Relaxed crystal structures

K3LiGe4 (Pnma), relaxed in HSE06:
{"group": "Pnma", "cell": {"a": 7.527, "b": 11.176, "c": 11.944}, "sites": [["K", "8d", 0.2512, 0.544, 0.5862], ["K", "4c", 0.2472, 0.75, 0.2974], ["Li", "4c", 0.0018, 0.25, 0.2544], ["Ge", "8d", 0.256, 0.1305, 0.3618], ["Ge", "4c", 0.0799, 0.25, 0.5062], ["Ge", "4c", 0.4208, 0.25, 0.5106]]}

Cs3LiGe4 (Pnma), relaxed in HSE06:
{"group": "Pnma", "cell": {"a": 8.237, "b": 10.247, "c": 13.606}, "sites": [["Cs", "4c", 0.1469, 0.25, 0.4028], ["Cs", "8d", 0.1499, 0.0531, 0.6954], ["Li", "4a", 0, 0, 0], ["Ge", "4c", 0.0029, 0.25, 0.9203], ["Ge", "4c", 0.1274, 0.25, 0.0956], ["Ge", "8d", 0.2289, 0.6277, 0.4538]]}

Cs3NaGe4 (Pnma), relaxed in HSE06:
{"group": "Pnma", "cell": {"a": 8.298, "b": 11.01, "c": 13.548}, "sites": [["Cs", "4c", 0.1475, 0.25, 0.392], ["Cs", "8d", 0.1644, 0.0628, 0.69], ["Na", "4a", 0, 0, 0], ["Ge", "4c", 0.0254, 0.25, 0.917], ["Ge", "4c", 0.1508, 0.25, 0.0945], ["Ge", "8d", 0.2074, 0.6361, 0.4513]]}

Cs2MgGe4 (Imm2), relaxed in HSE06:
{"group": "Imm2", "cell": {"a": 7.535, "b": 12.564, "c": 6.189}, "sites": [["Cs", "4d", 0, 0.3062, 0.339], ["Mg", "2a", 0, 0, 0.5111], ["Ge", "4c", 0.1851, 0, 0.136], ["Ge", "4d", 0, 0.1096, 0.8853]]}

Cs6MgGe8 (Pnnm), relaxed in HSE06:
{"group": "Pnnm", "cell": {"a": 8.402, "b": 13.064, "c": 10.987}, "sites": [["Cs", "8h", 0.1544, 0.349, 0.3038], ["Cs", "4g", 0.2196, 0.0678, 0.5], ["Mg", "2a", 0, 0, 0], ["Ge", "4g", 0.0137, 0.2246, 0], ["Ge", "8h", 0.2211, 0.1161, 0.1222], ["Ge", "4g", 0.3086, 0.2687, 0]]}

Cs6MgGe8 (Fmm2), relaxed in HSE06:
{"group": "Fmm2", "cell": {"a": 22.433, "b": 24.361, "c": 12.648}, "sites": [["Cs", "4a", 0, 0, 0], ["Cs", "4a", 0, 0, 0.3358], ["Cs", "8c", 0, 0.1679, 0.0274], ["Cs", "8c", 0, 0.1793, 0.3423], ["Cs", "8d", 0.1497, 0, 0.7836], ["Cs", "8d", 0.1831, 0, 0.4473], ["Cs", "16e", 0.1441, 0.1807, 0.7667], ["Cs", "16e", 0.1933, 0.1664, 0.45], ["Mg", "4a", 0, 0, 0.6367], ["Mg", "8d", 0.1666, 0, 0.131], ["Ge", "8c", 0, 0.0963, 0.7548], ["Ge", "8c", 0, 0.178, 0.6316], ["Ge", "16e", 0.0588, 0.0948, 0.5734], ["Ge", "16e", 0.1127, 0.0953, 0.2073], ["Ge", "16e", 0.1574, 0.0966, 0.0151], ["Ge", "16e", 0.1673, 0.1789, 0.1363], ["Ge", "16e", 0.2288, 0.0948, 0.1813]]}

Cs6BeGe8 (Fmm2), relaxed in HSE06:
{"group": "Fmm2", "cell": {"a": 22.291, "b": 23.262, "c": 12.644}, "sites": [["Cs", "4a", 0, 0, 0], ["Cs", "4a", 0, 0, 0.3297], ["Cs", "8c", 0, 0.168, 0.0126], ["Cs", "8c", 0, 0.1754, 0.3271], ["Cs", "8d", 0.1444, 0, 0.7648], ["Cs", "8d", 0.1908, 0, 0.4285], ["Cs", "16e", 0.1447, 0.178, 0.7534], ["Cs", "16e", 0.1925, 0.1663, 0.4391], ["Be", "4a", 0, 0, 0.6211], ["Be", "8d", 0.1667, 0, 0.1185], ["Ge", "8c", 0, 0.0862, 0.7392], ["Ge", "8c", 0, 0.1735, 0.618], ["Ge", "16e", 0.0584, 0.0849, 0.5606], ["Ge", "16e", 0.1131, 0.0855, 0.1921], ["Ge", "16e", 0.1577, 0.0867, 0.003], ["Ge", "16e", 0.1673, 0.1746, 0.1228], ["Ge", "16e", 0.2284, 0.085, 0.1666]]}

Cs6CdGe8 (Fmm2), relaxed in HSE06:
{"group": "Fmm2", "cell": {"a": 22.44, "b": 24.5, "c": 12.631}, "sites": [["Cs", "4a", 0, 0, 0], ["Cs", "4a", 0, 0, 0.3359], ["Cs", "8c", 0, 0.1682, 0.0288], ["Cs", "8c", 0, 0.1797, 0.3439], ["Cs", "8d", 0.1503, 0, 0.7851], ["Cs", "8d", 0.1824, 0, 0.4479], ["Cs", "16e", 0.144, 0.1814, 0.7673], ["Cs", "16e", 0.1936, 0.1663, 0.4503], ["Cd", "4a", 0, 0, 0.6388], ["Cd", "8d", 0.1668, 0, 0.1302], ["Ge", "8c", 0, 0.0976, 0.7573], ["Ge", "8c", 0, 0.1783, 0.6329], ["Ge", "16e", 0.0593, 0.0962, 0.5737], ["Ge", "16e", 0.1123, 0.0966, 0.2095], ["Ge", "16e", 0.1568, 0.0979, 0.0147], ["Ge", "16e", 0.1673, 0.1791, 0.1372], ["Ge", "16e", 0.2293, 0.096, 0.1825]]}

Rb6MgGe8 (Fmm2), relaxed in HSE06:
{"group": "Fmm2", "cell": {"a": 21.732, "b": 23.715, "c": 12.185}, "sites": [["Rb", "4a", 0, 0, 0], ["Rb", "4a", 0, 0, 0.3349], ["Rb", "8c", 0, 0.1674, 0.0274], ["Rb", "8c", 0, 0.1801, 0.3405], ["Rb", "8d", 0.1493, 0, 0.7807], ["Rb", "8d", 0.1836, 0, 0.4461], ["Rb", "16e", 0.1439, 0.1805, 0.765], ["Rb", "16e", 0.1931, 0.1657, 0.4493], ["Mg", "4a", 0, 0, 0.6361], ["Mg", "8d", 0.1664, 0, 0.1297], ["Ge", "8c", 0, 0.0983, 0.7586], ["Ge", "8c", 0, 0.1822, 0.6299], ["Ge", "16e", 0.0607, 0.0964, 0.5702], ["Ge", "16e", 0.1109, 0.097, 0.2089], ["Ge", "16e", 0.1571, 0.0985, 0.0096], ["Ge", "16e", 0.1678, 0.183, 0.1359], ["Ge", "16e", 0.2308, 0.0962, 0.1825]]}

Cs6MgGe6Si2 (Fmm2), relaxed in HSE06:
{"group": "Fmm2", "cell": {"a": 22.349, "b": 24.211, "c": 12.603}, "sites": [["Cs", "4a", 0, 0, 0], ["Cs", "4a", 0, 0, 0.3349], ["Cs", "8c", 0, 0.1693, 0.0303], ["Cs", "8c", 0, 0.181, 0.3444], ["Cs", "8d", 0.1499, 0, 0.7837], ["Cs", "8d", 0.183, 0, 0.4491], ["Cs", "16e", 0.1433, 0.1825, 0.7657], ["Cs", "16e", 0.1944, 0.1679, 0.4509], ["Mg", "4a", 0, 0, 0.637], ["Mg", "8d", 0.1663, 0, 0.132], ["Ge", "8c", 0, 0.0972, 0.7555], ["Si", "8c", 0, 0.1754, 0.6319], ["Ge", "16e", 0.059, 0.0956, 0.5735], ["Ge", "16e", 0.1127, 0.0964, 0.2091], ["Ge", "16e", 0.157, 0.0974, 0.0157], ["Si", "16e", 0.1674, 0.1764, 0.137], ["Ge", "16e", 0.2291, 0.0956, 0.182]]}

Cs4Sn2Ge7 (Fmm2), relaxed in HSE06:
{"group": "Fmm2", "cell": {"a": 14.913, "b": 14.829, "c": 9.263}, "sites": [["Cs", "16e", 0.1514, 0.1455, 0.503], ["Ge", "4a", 0, 0, 0.271], ["Ge", "16e", 0.0934, 0.0999, 0.1009], ["Ge", "8d", 0.1406, 0, 0.8822], ["Sn", "8c", 0, 0.1236, 0.8456]]}

Cs6MgGe6Si2 (Pa-3), relaxed in HSE06:
{"group": "Pa-3", "cell": {"a": 13.684}, "sites": [["Cs", "24d", 0.2537, 0.8249, 0.9484], ["Mg", "4a", 0, 0, 0], ["Ge", "24d", 0.0743, 0.0348, 0.1874], ["Si", "8c", 0.179, 0.179, 0.179]]}

Cs6MgGe6Si2 (Pbca), relaxed in HSE06:
{"group": "Pbca", "cell": {"a": 13.63, "b": 13.707, "c": 13.769}, "sites": [["Cs", "8c", 0.2573, 0.8268, 0.9504], ["Cs", "8c", 0.9485, 0.2498, 0.8235], ["Cs", "8c", 0.8247, 0.9523, 0.2524], ["Mg", "4a", 0, 0, 0], ["Si", "8c", 0.0745, 0.0387, 0.1812], ["Ge", "8c", 0.1862, 0.0749, 0.0347], ["Ge", "8c", 0.0314, 0.1863, 0.0737], ["Ge", "8c", 0.1797, 0.1828, 0.1823]]}
